Relaxed structures from a DFT study of Si on P's site at the intrinsic stacking fault on (111) in AlP (F-43m)

They can include metastable forms, forms that only their symmetry keeps from distorting, and reference structures, such as a clean host or a free molecule. Many lattices were held, and may come from another functional. Learned potentials proposed many of the starting structures, and made any amorphous part.

A periodic cell with the fault and a point defect at one site (96 Al, 95 P and 1 Si atoms, charge -1), relaxed in r2SCAN:
192
Lattice="11.6084 -6.7021 0 0 13.4042 0 0 0 25.2968" pbc="T T T"
P 9.674 -3.352 2.354
P 5.8 -3.349 2.353
P 0.001 0 2.354
P 3.87 0 2.354
P 7.74 0 2.359
P 1.936 3.35 2.354
P 5.81 3.353 2.353
P 9.675 3.35 2.354
P 0.001 6.696 2.353
P 3.87 6.702 2.359
P 7.739 6.702 2.354
P 1.935 10.052 2.354
Al 7.735 -4.466 3.142
Al 1.936 -1.118 3.148
Al 0.001 2.234 3.148
Al 3.875 2.237 3.142
Al 9.674 5.584 3.148
Al 0.001 8.93 3.142
Al 5.803 -1.116 3.152
Al 9.674 -1.119 3.152
Al 7.741 2.234 3.152
Al 1.936 5.583 3.152
Al 5.806 5.586 3.152
Al 3.868 8.937 3.152
P 7.731 -4.464 5.503
P 1.934 -1.117 5.51
P 5.802 -1.116 5.518
P 9.674 -1.121 5.518
P 0 2.233 5.511
P 3.878 2.239 5.503
P 7.742 2.235 5.518
P 1.935 5.581 5.518
P 5.807 5.586 5.518
P 9.675 5.585 5.51
P 0 8.926 5.502
P 3.867 8.937 5.518
Al 9.664 -5.58 6.299
Al 3.865 -2.232 6.316
Al 7.736 -2.235 6.311
Al 1.945 1.122 6.299
Al 5.805 1.12 6.311
Al 9.676 1.114 6.311
Al 0 4.462 6.316
Al 3.873 4.467 6.311
Al 7.744 4.47 6.316
Al 1.933 7.816 6.311
Al 5.804 7.822 6.311
Al 0 11.158 6.299
P 9.666 -5.581 8.646
P 1.942 1.121 8.646
P 0 11.162 8.645
P 3.863 -2.231 8.681
P 7.737 -2.236 8.676
P 5.804 1.119 8.676
P 9.675 1.116 8.676
P 0 4.46 8.682
P 3.871 4.467 8.676
P 7.745 4.471 8.682
P 1.933 7.818 8.676
P 5.804 7.821 8.676
Al 9.67 -3.364 9.48
Al 5.799 -3.348 9.476
Al 0 0 9.464
Al 3.86 0.009 9.48
Al 7.739 0 9.471
Al 1.938 3.338 9.48
Al 5.809 3.354 9.476
Al 9.686 3.354 9.48
Al 0 6.695 9.476
Al 3.869 6.702 9.471
Al 7.748 6.711 9.48
Al 1.922 10.056 9.48
P 7.739 0 11.845
P 3.869 6.702 11.845
P 5.796 -3.347 11.852
P 9.65 -3.335 11.854
Si -0.001 -0.001 11.851
P 3.896 0.011 11.854
P 9.67 3.322 11.854
P 1.958 3.368 11.854
P 5.812 3.355 11.852
P 0 6.692 11.852
P 7.712 6.713 11.854
P 1.938 10.024 11.854
Al 9.667 -5.582 12.647
Al 3.854 -2.226 12.631
Al 7.73 -2.225 12.636
Al 1.941 1.12 12.647
Al 5.816 1.119 12.636
Al 9.67 1.104 12.636
Al 0 4.45 12.631
Al 3.878 4.477 12.636
Al 7.753 4.476 12.632
Al 1.938 7.807 12.636
Al 5.792 7.822 12.636
Al 0 11.163 12.647
P 9.656 -5.575 15.04
P 3.864 -2.231 15.018
P 7.735 -2.232 15.02
P 1.953 1.127 15.04
P 5.809 1.119 15.02
P 9.674 1.112 15.02
P 0 4.461 15.018
P 3.874 4.471 15.02
P 7.745 4.471 15.019
P 1.935 7.814 15.02
P 5.8 7.821 15.02
P 0 11.149 15.04
Al 9.669 -3.352 15.809
Al 5.799 -3.348 15.798
Al 0 0 15.773
Al 3.872 0.004 15.809
Al 7.74 0 15.803
Al 9.677 3.347 15.809
Al 1.94 3.35 15.809
Al 5.81 3.354 15.798
Al 0.001 6.695 15.798
Al 3.87 6.702 15.803
Al 7.737 6.706 15.809
Al 1.932 10.049 15.809
P 5.805 -3.352 18.176
P 9.674 -3.346 18.184
P 0.001 0 18.162
P 3.875 -0.003 18.183
P 7.74 0 18.179
P 9.67 3.348 18.184
P 1.935 3.356 18.184
P 5.804 3.35 18.175
P 0.001 6.703 18.175
P 3.87 6.702 18.179
P 7.735 6.699 18.184
P 1.94 10.05 18.184
Al 7.74 -4.469 18.961
Al 1.932 -1.115 18.957
Al 5.807 -1.119 18.966
Al 9.675 -1.115 18.966
Al 0.001 2.23 18.957
Al 3.87 2.233 18.961
Al 7.737 2.233 18.966
Al 1.935 5.588 18.966
Al 5.803 5.583 18.966
Al 9.678 5.587 18.957
Al 0.001 8.937 18.962
Al 3.873 8.935 18.966
P 7.74 -4.468 21.336
P 1.935 -1.117 21.332
P 5.807 -1.118 21.338
P 9.674 -1.116 21.338
P 0.001 2.233 21.332
P 3.871 2.234 21.336
P 7.738 2.233 21.338
P 1.936 5.586 21.338
P 5.804 5.584 21.338
P 9.675 5.585 21.332
P 0.001 8.936 21.336
P 3.872 8.935 21.338
Al 9.675 -5.586 22.122
Al 3.869 -2.234 22.121
Al 7.741 -2.235 22.125
Al 1.935 1.116 22.121
Al 5.804 1.116 22.125
Al 9.675 1.118 22.125
Al 0.001 4.466 22.121
Al 3.87 4.467 22.125
Al 7.741 4.468 22.121
Al 1.935 7.82 22.125
Al 5.806 7.819 22.125
Al 0.001 11.171 22.121
P 9.674 -5.585 24.492
P 3.869 -2.233 24.491
P 7.74 -2.234 24.495
P 1.936 1.117 24.492
P 5.805 1.117 24.495
P 9.674 1.116 24.495
P 0.001 4.466 24.491
P 3.871 4.468 24.495
P 7.741 4.469 24.491
P 1.936 7.819 24.495
P 5.805 7.819 24.495
P 0.001 11.17 24.492
Al 9.675 -3.352 25.284
Al 5.803 -3.35 25.283
Al 0.001 0 25.284
Al 3.87 0 25.284
Al 7.74 0 25.287
Al 1.935 3.351 25.284
Al 5.807 3.352 25.283
Al 9.675 3.351 25.284
Al 0.001 6.699 25.283
Al 3.87 6.702 25.287
Al 7.74 6.702 25.284
Al 1.935 10.053 25.284

A periodic cell with the fault and a point defect at one site (96 Al, 95 P and 1 Si atoms, charge -1), relaxed in r2SCAN:
192
Lattice="11.6084 -6.7021 0 0 13.4042 0 0 0 25.2968" pbc="T T T"
P 9.674 -3.352 2.359
P -0.001 -0.001 2.356
P 3.869 -0.001 2.356
P 7.738 0 2.355
P 5.803 3.35 2.359
P 1.934 3.35 2.356
P 9.674 3.35 2.355
P -0.001 6.701 2.355
P 3.869 6.701 2.355
P 7.738 6.702 2.355
P 1.934 10.053 2.359
P 5.803 10.052 2.355
Al 1.934 -1.117 3.148
Al 5.804 -1.118 3.147
Al 9.672 -1.117 3.146
Al 0 2.233 3.148
Al 3.868 2.233 3.148
Al 7.74 2.234 3.146
Al 1.934 5.584 3.147
Al 5.805 5.585 3.146
Al 9.673 5.584 3.147
Al -0.001 8.934 3.146
Al 3.869 8.934 3.146
Al 7.737 8.936 3.146
P 7.736 -4.467 5.513
P 1.935 -1.117 5.514
P 5.804 -1.117 5.515
P 9.671 -1.116 5.513
P 0 2.234 5.514
P 3.869 2.234 5.514
P 7.741 2.235 5.513
P 1.935 5.584 5.514
P 5.806 5.586 5.513
P 9.673 5.585 5.514
P 0 8.933 5.513
P 3.869 8.933 5.513
Al 9.671 -5.583 6.304
Al 7.738 -2.234 6.31
Al 11.605 -2.233 6.305
Al 1.935 1.117 6.31
Al 5.806 1.119 6.305
Al 9.674 1.117 6.31
Al 3.872 4.469 6.305
Al 7.739 4.468 6.31
Al 1.934 7.818 6.31
Al 5.804 7.819 6.31
Al 0.001 11.167 6.304
Al 3.869 11.167 6.305
P 9.669 -5.582 8.666
P 7.74 -2.234 8.676
P 11.604 -2.231 8.666
P 1.935 1.118 8.67
P 5.81 1.12 8.666
P 9.674 1.118 8.675
P 3.874 4.472 8.666
P 7.739 4.468 8.676
P 1.935 7.821 8.676
P 5.805 7.819 8.675
P 0 11.165 8.666
P 3.87 11.165 8.666
Al 5.804 -3.35 9.476
Al 9.676 -3.352 9.478
Al 3.878 -0.004 9.463
Al 7.739 0 9.476
Al 1.935 3.36 9.463
Al 5.802 3.35 9.478
Al 9.674 3.352 9.476
Al 0.001 6.702 9.476
Al 3.87 6.702 9.476
Al 7.74 6.702 9.476
Al 11.601 6.698 9.462
Al 1.935 10.056 9.478
P 5.805 -3.35 11.848
P 3.877 -0.003 11.817
P 7.74 0.001 11.848
P 1.936 3.359 11.817
P 9.674 3.352 11.848
P 0.001 6.703 11.848
P 3.87 6.703 11.848
P 7.74 6.703 11.848
P 11.603 6.699 11.816
P 9.68 -3.353 11.851
P 5.8 3.349 11.851
P 1.936 10.061 11.851
Al 7.744 -2.236 12.644
Al 1.936 1.118 12.638
Al 9.675 1.118 12.645
Al 7.736 4.467 12.645
Al 1.936 7.825 12.644
Al 5.805 7.82 12.645
Al 3.873 -2.22 12.65
Al 5.796 1.109 12.65
Al 0.014 4.465 12.65
Al 3.858 4.465 12.65
Al 11.606 4.482 12.65
Al 9.684 7.811 12.65
P 3.894 -2.249 15.024
P 7.748 -2.238 15.02
P 11.607 -2.205 15.023
Si 1.935 1.118 15.026
P 5.831 1.106 15.024
P 9.675 1.118 15.019
P 3.873 4.497 15.023
P 7.732 4.464 15.02
P 11.586 4.453 15.023
P 1.936 7.83 15.02
P 5.805 7.82 15.019
P 9.649 7.808 15.023
Al 5.814 -3.358 15.801
Al 9.689 -3.358 15.792
Al 3.876 -0.002 15.814
Al 7.751 -0.003 15.801
Al 5.791 3.344 15.792
Al 9.666 3.345 15.801
Al 1.936 3.359 15.814
Al -0.001 6.715 15.801
Al 3.872 6.715 15.801
Al 7.729 6.699 15.801
Al 11.603 6.7 15.814
Al 1.936 10.071 15.792
P 5.811 -3.351 18.178
P 9.679 -3.354 18.171
P 3.892 -0.012 18.2
P 7.744 -0.005 18.178
P 5.8 3.349 18.171
P 1.935 3.376 18.2
P 9.668 3.351 18.178
P 0.003 6.708 18.178
P 3.867 6.709 18.178
P 7.736 6.697 18.178
P 11.588 6.69 18.2
P 1.935 10.06 18.171
Al 7.745 -4.471 18.957
Al 1.935 -1.107 18.955
Al 5.812 -1.121 18.979
Al 9.68 -1.12 18.957
Al 0.009 2.23 18.955
Al 3.862 2.23 18.955
Al 7.735 2.231 18.956
Al 1.935 5.593 18.979
Al 5.799 5.583 18.957
Al 9.668 5.582 18.978
Al 0.001 8.943 18.957
Al 3.87 8.943 18.957
P 7.742 -4.471 21.334
P 1.935 -1.118 21.336
P 9.677 -1.119 21.334
P 0 2.234 21.335
P 3.87 2.234 21.335
P 7.736 2.231 21.334
P 5.801 5.583 21.334
P 0 8.939 21.334
P 3.87 8.939 21.334
P 5.814 -1.123 21.351
P 1.935 5.595 21.351
P 9.664 5.579 21.351
Al 9.676 -5.587 22.122
Al 3.87 -2.232 22.122
Al 7.746 -2.239 22.127
Al 1.935 1.116 22.119
Al 5.802 1.115 22.122
Al 9.674 1.116 22.117
Al 0.002 4.466 22.122
Al 3.868 4.466 22.122
Al 7.731 4.463 22.127
Al 1.935 7.827 22.127
Al 5.804 7.819 22.117
Al 0 11.172 22.122
P 3.869 -2.235 24.496
P 7.742 -2.237 24.499
P 1.934 1.116 24.494
P 5.804 1.116 24.496
P 9.673 1.116 24.491
P -0.001 4.467 24.496
P 3.869 4.467 24.496
P 7.735 4.465 24.499
P 1.934 7.823 24.499
P 5.804 7.818 24.492
P 9.673 7.818 24.496
P -0.001 11.169 24.496
Al 9.676 -3.354 25.286
Al 0 -0.001 25.282
Al 3.869 -0.001 25.282
Al 7.739 -0.001 25.281
Al 1.934 3.35 25.282
Al 5.801 3.349 25.286
Al 9.673 3.35 25.281
Al -0.001 6.702 25.281
Al 3.869 6.702 25.281
Al 7.738 6.701 25.281
Al 1.934 10.055 25.286
Al 5.804 10.052 25.281

A periodic cell with the fault and a point defect at one site (96 Al, 95 P and 1 Si atoms, charge -1), relaxed in r2SCAN:
192
Lattice="11.6084 -6.7021 0 0 13.4042 0 0 0 25.2968" pbc="T T T"
P 9.664 -3.347 2.343
P 5.811 3.355 2.343
P 1.934 10.043 2.343
P 5.801 -3.35 2.358
P -0.001 0 2.353
P 3.868 0 2.353
P 7.736 0.001 2.358
P 1.934 3.35 2.353
P 9.675 3.352 2.358
P -0.001 6.699 2.358
P 3.869 6.699 2.358
P 7.74 6.703 2.358
Al 11.597 -4.462 3.142
Al 3.879 2.24 3.142
Al 1.934 12.275 3.142
Al 7.738 -4.466 3.152
Al 5.8 -1.115 3.156
Al 9.67 -1.118 3.152
Al 7.739 2.236 3.152
Al 1.934 5.581 3.156
Al 5.806 5.584 3.152
Al 9.676 5.587 3.156
Al 0.001 8.934 3.152
Al 3.867 8.934 3.152
P 7.74 -4.467 5.517
P 11.6 -4.463 5.49
P 5.801 -1.115 5.522
P 9.673 -1.118 5.517
P 3.878 2.239 5.49
P 7.738 2.235 5.517
P 1.935 5.582 5.522
P 5.804 5.584 5.517
P 9.676 5.587 5.522
P 0.001 8.937 5.517
P 3.868 8.937 5.517
P 1.935 12.278 5.49
Al 9.682 -5.579 6.316
Al 3.861 -2.229 6.316
Al 7.737 -2.233 6.311
Al 1.935 1.117 6.3
Al 5.796 1.123 6.316
Al 9.674 1.117 6.306
Al -0.001 4.459 6.316
Al 3.87 4.459 6.316
Al 7.741 4.47 6.311
Al 1.934 7.817 6.311
Al 5.804 7.82 6.306
Al 0.009 11.175 6.316
P 7.746 -2.236 8.681
P 11.602 -2.206 8.683
Si 1.935 1.118 8.678
P 5.832 1.111 8.683
P 9.674 1.118 8.674
P 11.59 4.449 8.683
P 3.877 4.496 8.683
P 7.734 4.466 8.681
P 1.936 7.827 8.681
P 5.805 7.82 8.674
P 9.648 7.813 8.683
P 3.89 11.152 8.683
Al 9.686 -3.356 9.465
Al 3.877 -0.003 9.47
Al 7.751 0 9.465
Al 11.605 0.012 9.465
Al 5.794 3.346 9.465
Al 9.668 3.343 9.465
Al 1.936 3.36 9.47
Al 3.875 6.714 9.465
Al 7.729 6.702 9.465
Al 11.602 6.699 9.471
Al 5.812 10.045 9.465
Al 1.936 10.067 9.465
P 5.809 -3.352 11.849
P 7.744 -0.001 11.849
P 9.672 3.35 11.849
P 0.001 6.707 11.849
P 3.871 6.708 11.849
P 7.737 6.702 11.849
P 9.68 -3.353 11.851
P 3.889 -0.009 11.866
P 5.801 3.35 11.851
P 1.936 3.373 11.866
P 11.592 6.693 11.866
P 1.936 10.06 11.851
Al 3.876 -2.232 12.645
Al 7.745 -2.236 12.635
Al 1.936 1.118 12.606
Al 5.807 1.114 12.645
Al 9.675 1.118 12.638
Al 0.005 4.473 12.645
Al 3.868 4.473 12.645
Al 7.736 4.467 12.635
Al 11.605 4.471 12.645
Al 1.936 7.826 12.635
Al 5.806 7.82 12.638
Al 9.674 7.816 12.645
P 9.671 -5.581 15.027
P 7.739 -2.233 15.019
P 11.606 -2.231 15.027
P 1.936 1.118 15.003
P 5.81 1.121 15.027
P 9.675 1.118 15.02
P 3.875 4.471 15.027
P 7.742 4.47 15.019
P 1.936 7.819 15.019
P 5.806 7.82 15.02
P 0.002 11.166 15.027
P 3.87 11.166 15.027
Al 5.806 -3.351 15.805
Al 9.672 -3.349 15.808
Al 0.005 0.003 15.795
Al 3.867 0.003 15.795
Al 7.741 0.001 15.805
Al 1.936 3.348 15.795
Al 5.809 3.354 15.808
Al 9.675 3.351 15.805
Al 0.001 6.704 15.805
Al 3.871 6.704 15.805
Al 7.74 6.703 15.805
Al 1.936 10.051 15.808
P 5.806 -3.352 18.178
P 9.673 -3.351 18.181
P 0.001 0 18.171
P 3.869 0.001 18.171
P 7.741 0 18.178
P 1.935 3.35 18.171
P 5.806 3.352 18.181
P 9.673 3.35 18.178
P 0 6.703 18.178
P 3.87 6.703 18.178
P 7.738 6.702 18.178
P 1.935 10.052 18.181
Al 7.739 -4.469 18.967
Al 1.935 -1.115 18.962
Al 5.803 -1.116 18.961
Al 9.675 -1.117 18.966
Al 0.002 2.233 18.962
Al 3.869 2.233 18.962
Al 7.74 2.233 18.966
Al 1.935 5.583 18.961
Al 5.804 5.586 18.966
Al 9.676 5.586 18.961
Al 0 8.936 18.967
Al 3.871 8.936 18.966
P 1.934 -1.117 21.333
P 5.802 -1.117 21.331
P 9.673 -1.117 21.337
P 0 2.233 21.333
P 3.868 2.233 21.333
P 7.739 2.233 21.337
P 1.934 5.583 21.331
P 5.804 5.585 21.337
P 9.675 5.585 21.331
P -0.001 8.935 21.337
P 3.869 8.935 21.337
P 7.738 8.935 21.337
Al 9.674 -5.586 22.124
Al 3.869 -2.234 22.124
Al 7.736 -2.233 22.123
Al 1.934 1.116 22.125
Al 5.803 1.116 22.124
Al 9.673 1.116 22.129
Al 0 4.467 22.124
Al 3.869 4.467 22.124
Al 7.741 4.469 22.123
Al 1.934 7.815 22.123
Al 5.804 7.819 22.129
Al 0 11.17 22.124
P 7.733 -2.232 24.49
P 11.607 -2.235 24.491
P 1.934 1.116 24.493
P 5.803 1.116 24.491
P 9.672 1.116 24.497
P 3.869 4.467 24.491
P 7.742 4.47 24.49
P 1.934 7.813 24.49
P 5.803 7.818 24.497
P 9.672 7.819 24.491
P -0.001 11.169 24.491
P 3.868 11.169 24.491
Al 9.668 -3.349 25.279
Al 3.869 -0.001 25.287
Al 7.736 0 25.289
Al 1.934 3.351 25.287
Al 5.807 3.353 25.279
Al 9.674 3.351 25.289
Al -0.001 6.699 25.289
Al 3.868 6.699 25.289
Al 7.739 6.702 25.289
Al 11.607 6.701 25.287
Al 1.934 10.047 25.279
Al 5.802 10.053 25.289

A periodic cell with the fault and a point defect at one site (96 Al, 95 P and 1 Si atoms, charge -1), relaxed in r2SCAN:
192
Lattice="11.6084 -6.7021 0 0 13.4042 0 0 0 25.2968" pbc="T T T"
P 5.808 -3.353 2.362
P 9.674 -3.351 2.359
P 0 0 2.356
P 3.87 0 2.359
P 7.739 0 2.355
P 5.801 3.349 2.362
P 1.935 3.351 2.359
P 9.674 3.351 2.359
P 0 6.706 2.362
P 3.87 6.702 2.355
P 7.739 6.702 2.359
P 1.935 10.053 2.359
Al 7.742 -4.47 3.149
Al 1.935 -1.117 3.145
Al 5.805 -1.117 3.144
Al 9.674 -1.117 3.144
Al 0 2.233 3.145
Al 3.868 2.233 3.149
Al 7.739 2.233 3.145
Al 1.935 5.586 3.144
Al 5.804 5.585 3.144
Al 9.675 5.585 3.145
Al 0 8.939 3.149
Al 3.87 8.936 3.144
P 7.741 -4.469 5.519
P 1.936 -1.117 5.516
P 5.806 -1.116 5.515
P 9.674 -1.117 5.515
P 0.001 2.234 5.516
P 3.87 2.233 5.519
P 7.74 2.233 5.515
P 1.937 5.585 5.515
P 5.805 5.586 5.515
P 9.675 5.585 5.516
P 0.001 8.937 5.519
P 3.87 8.935 5.515
Al 9.675 -5.586 6.308
Al 3.871 -2.235 6.304
Al 7.739 -2.234 6.306
Al 1.935 1.116 6.307
Al 5.806 1.117 6.306
Al 9.675 1.116 6.306
Al 0.001 4.469 6.304
Al 3.871 4.468 6.306
Al 7.739 4.467 6.304
Al 1.936 7.818 6.306
Al 5.805 7.819 6.306
Al 0.001 11.171 6.308
P 9.675 -5.585 8.674
P 3.873 -2.235 8.67
P 7.739 -2.233 8.673
P 1.937 1.117 8.674
P 5.807 1.117 8.673
P 9.675 1.115 8.673
P 0.001 4.47 8.67
P 3.872 4.469 8.673
P 7.739 4.467 8.67
P 1.937 7.817 8.673
P 5.804 7.819 8.673
P 0.002 11.17 8.674
Al 5.806 -3.351 9.475
Al 9.675 -3.349 9.469
Al 0.002 0 9.476
Al 3.873 -0.002 9.469
Al 7.741 0 9.475
Al 9.673 3.35 9.469
Al 1.936 3.353 9.469
Al 5.806 3.351 9.474
Al 0.002 6.702 9.474
Al 3.871 6.702 9.475
Al 7.739 6.7 9.47
Al 1.938 10.052 9.469
P 5.806 -3.352 11.847
P 9.675 -3.346 11.838
P 0.001 0 11.844
P 3.876 -0.003 11.838
P 7.74 0 11.848
P 9.67 3.348 11.838
P 1.936 3.357 11.838
P 5.805 3.351 11.847
P 0.001 6.702 11.847
P 3.871 6.702 11.848
P 7.735 6.699 11.838
P 1.941 10.05 11.838
Al 9.667 -5.581 12.635
Al 3.87 -2.234 12.648
Al 7.741 -2.235 12.648
Al 1.944 1.121 12.635
Al 5.805 1.116 12.648
Al 9.675 1.117 12.648
Al 0.001 4.467 12.648
Al 3.87 4.467 12.648
Al 7.741 4.468 12.648
Al 1.936 7.82 12.648
Al 5.806 7.818 12.648
Al 0.001 11.161 12.635
P 9.667 -5.581 14.991
P 3.868 -2.233 15.02
P 7.741 -2.235 15.019
P 1.943 1.121 14.99
P 5.804 1.116 15.019
P 9.674 1.118 15.019
P 0.001 4.465 15.02
P 3.869 4.468 15.019
P 7.742 4.469 15.02
P 1.936 7.82 15.019
P 5.806 7.818 15.019
P 0.001 11.161 14.99
Al 5.803 -3.35 15.81
Al 9.675 -3.362 15.816
Al 0.001 0 15.805
Al 3.861 0.004 15.816
Al 7.74 0 15.809
Al 1.935 3.341 15.816
Al 5.807 3.352 15.81
Al 9.683 3.356 15.816
Al 0.001 6.7 15.81
Al 3.87 6.702 15.809
Al 7.749 6.707 15.816
Al 1.927 10.059 15.816
P 5.81 -3.354 18.178
P 9.668 -3.325 18.183
Si 0 0 18.182
P 3.895 -0.009 18.183
P 7.739 0 18.177
P 5.799 3.348 18.178
P 9.653 3.333 18.183
P 1.94 3.378 18.182
P 0 6.708 18.178
P 3.87 6.702 18.177
P 7.714 6.694 18.182
P 1.955 10.035 18.183
Al 7.75 -4.474 18.955
Al 1.941 -1.121 18.968
Al 5.815 -1.12 18.96
Al 9.671 -1.107 18.96
Al 0 2.241 18.968
Al 3.859 2.228 18.955
Al 7.732 2.226 18.96
Al 1.938 5.595 18.96
Al 5.794 5.583 18.96
Al 9.668 5.581 18.968
Al 0 8.948 18.955
Al 3.877 8.928 18.96
P 7.743 -4.471 21.333
P 5.808 -1.122 21.338
P 9.676 -1.111 21.338
P 3.864 2.231 21.333
P 7.732 2.233 21.338
P 1.932 5.591 21.338
P 5.8 5.58 21.338
P 0 8.941 21.333
P 3.875 8.935 21.338
P 1.956 -1.129 21.357
P 0 2.258 21.357
P 9.652 5.573 21.357
Al 9.683 -5.59 22.113
Al 3.875 -2.238 22.137
Al 7.744 -2.236 22.117
Al 1.926 1.112 22.114
Al 5.799 1.114 22.117
Al 9.673 1.123 22.117
Al 0 4.475 22.137
Al 3.864 4.466 22.117
Al 7.733 4.465 22.137
Al 1.935 7.824 22.117
Al 5.808 7.816 22.117
Al 0 11.181 22.113
P 9.673 -5.585 24.494
P 3.879 -2.239 24.51
P 7.742 -2.235 24.495
P 1.935 1.117 24.494
P 5.802 1.115 24.494
P 9.673 1.12 24.495
P 0 4.479 24.51
P 3.866 4.467 24.494
P 7.73 4.463 24.51
P 1.935 7.822 24.494
P 5.807 7.817 24.495
P 0 11.17 24.494
Al 5.811 -3.355 25.287
Al 9.676 -3.352 25.282
Al 0 0 25.278
Al 3.867 -0.001 25.282
Al 7.739 0 25.278
Al 1.933 3.35 25.282
Al 5.797 3.347 25.287
Al 9.674 3.353 25.282
Al 0 6.71 25.287
Al 3.869 6.702 25.278
Al 7.741 6.701 25.282
Al 1.935 10.056 25.282

A periodic cell with the fault and a point defect at one site (96 Al, 95 P and 1 Si atoms, charge -1), relaxed in r2SCAN:
192
Lattice="11.6084 -6.7021 0 0 13.4042 0 0 0 25.2968" pbc="T T T"
P 5.81 -3.353 2.36
P 9.668 -3.323 2.364
Si -0.001 0.001 2.36
P 3.896 -0.007 2.364
P 7.739 0.001 2.357
P 5.798 3.349 2.36
P 9.654 3.333 2.364
P 1.941 3.379 2.364
P 0 6.71 2.36
P 3.869 6.703 2.357
P 7.712 6.695 2.363
P 1.955 10.035 2.364
Al 7.75 -4.473 3.137
Al 1.941 -1.12 3.147
Al 5.815 -1.118 3.141
Al 9.67 -1.106 3.141
Al 0 2.242 3.147
Al 3.859 2.229 3.137
Al 7.732 2.227 3.141
Al 1.938 5.597 3.141
Al 5.793 5.584 3.141
Al 9.667 5.583 3.147
Al 0 8.95 3.137
Al 3.877 8.929 3.141
P 7.743 -4.47 5.516
P 1.956 -1.128 5.536
P 5.808 -1.121 5.519
P 9.676 -1.111 5.519
P 3.865 2.232 5.516
P 7.733 2.233 5.519
P 0 2.258 5.537
P 1.933 5.591 5.519
P 5.8 5.581 5.519
P 9.653 5.574 5.537
P 0 8.942 5.516
P 3.875 8.936 5.519
Al 9.683 -5.59 6.295
Al 3.875 -2.237 6.316
Al 7.744 -2.236 6.299
Al 1.926 1.112 6.295
Al 5.8 1.115 6.299
Al 9.673 1.123 6.299
Al 0 4.475 6.316
Al 3.865 4.466 6.299
Al 7.734 4.465 6.316
Al 1.935 7.825 6.299
Al 5.809 7.817 6.299
Al 0 11.181 6.295
P 9.674 -5.585 8.675
P 3.879 -2.239 8.69
P 7.742 -2.235 8.676
P 1.935 1.118 8.675
P 5.802 1.115 8.676
P 9.673 1.12 8.676
P 0 4.479 8.69
P 3.867 4.467 8.676
P 7.73 4.463 8.69
P 1.936 7.822 8.676
P 5.807 7.817 8.676
P 0 11.17 8.675
Al 5.811 -3.355 9.474
Al 9.676 -3.352 9.468
Al 0 0 9.465
Al 3.868 -0.001 9.468
Al 7.739 0 9.466
Al 5.798 3.348 9.474
Al 1.933 3.35 9.468
Al 9.674 3.354 9.468
Al 0 6.71 9.474
Al 3.87 6.702 9.466
Al 7.741 6.701 9.468
Al 1.935 10.056 9.468
P 9.674 -3.351 11.849
P 0 0 11.847
P 3.87 0 11.849
P 7.739 0 11.847
P 1.935 3.351 11.849
P 9.674 3.351 11.849
P 3.87 6.703 11.847
P 7.739 6.703 11.849
P 1.935 10.054 11.848
P 5.808 -3.352 11.852
P 5.801 3.35 11.852
P 0 6.706 11.852
Al 9.674 -5.585 12.64
Al 3.87 -2.234 12.638
Al 7.741 -2.233 12.642
Al 1.934 1.117 12.64
Al 5.804 1.116 12.642
Al 9.672 1.119 12.642
Al 0 4.469 12.638
Al 3.868 4.469 12.642
Al 7.739 4.468 12.638
Al 1.936 7.821 12.642
Al 5.805 7.818 12.642
Al 0 11.171 12.64
P 9.674 -5.584 15.017
P 3.869 -2.232 15.014
P 7.739 -2.232 15.019
P 1.935 1.118 15.017
P 5.805 1.118 15.019
P 9.673 1.118 15.019
P 0 4.468 15.015
P 3.87 4.47 15.019
P 7.74 4.47 15.014
P 1.936 7.82 15.019
P 5.804 7.82 15.019
P 0 11.171 15.017
Al 5.802 -3.349 15.804
Al 9.674 -3.35 15.806
Al 0 0.001 15.807
Al 3.87 0.001 15.806
Al 7.739 0.001 15.81
Al 1.935 3.352 15.806
Al 5.806 3.353 15.804
Al 9.673 3.352 15.806
Al 0 6.701 15.804
Al 3.87 6.703 15.81
Al 7.739 6.703 15.806
Al 1.935 10.054 15.806
P 5.8 -3.347 18.171
P 9.673 -3.349 18.172
P 0 0.002 18.174
P 3.87 0.002 18.172
P 7.739 0.002 18.178
P 1.935 3.353 18.172
P 5.808 3.355 18.171
P 9.674 3.352 18.172
P 0 6.699 18.171
P 3.869 6.704 18.178
P 7.738 6.704 18.172
P 1.934 10.054 18.172
Al 7.734 -4.464 18.96
Al 1.935 -1.116 18.967
Al 5.803 -1.115 18.97
Al 9.674 -1.117 18.97
Al 0 2.236 18.967
Al 3.874 2.238 18.96
Al 7.74 2.237 18.97
Al 1.935 5.585 18.97
Al 5.805 5.587 18.97
Al 9.673 5.586 18.967
Al 0 8.932 18.96
Al 3.868 8.939 18.97
P 7.73 -4.461 21.321
P 1.934 -1.115 21.33
P 5.802 -1.114 21.336
P 9.673 -1.118 21.336
P 0 2.235 21.33
P 3.877 2.241 21.321
P 7.741 2.237 21.336
P 1.935 5.585 21.336
P 5.806 5.588 21.336
P 9.674 5.587 21.33
P 0 8.928 21.321
P 3.867 8.939 21.336
Al 9.663 -5.577 22.118
Al 3.865 -2.23 22.133
Al 7.736 -2.233 22.129
Al 1.945 1.125 22.118
Al 5.804 1.121 22.129
Al 9.675 1.117 22.129
Al 0 4.466 22.133
Al 3.872 4.469 22.129
Al 7.742 4.472 22.133
Al 1.933 7.819 22.129
Al 5.803 7.823 22.129
Al 0 11.16 22.119
P 9.665 -5.579 24.466
P 3.866 -2.231 24.498
P 7.739 -2.233 24.495
P 1.943 1.123 24.467
P 5.803 1.119 24.495
P 9.674 1.119 24.495
P 0 4.466 24.498
P 3.869 4.469 24.495
P 7.742 4.472 24.498
P 1.934 7.821 24.495
P 5.805 7.821 24.495
P 0 11.162 24.467
Al 9.673 -3.36 25.293
Al 5.802 -3.348 25.288
Al 0 0.002 25.278
Al 3.861 0.007 25.293
Al 7.739 0.002 25.285
Al 1.935 3.343 25.293
Al 5.806 3.354 25.288
Al 9.682 3.357 25.293
Al 0 6.701 25.288
Al 3.869 6.704 25.285
Al 7.747 6.709 25.293
Al 1.926 10.059 25.293
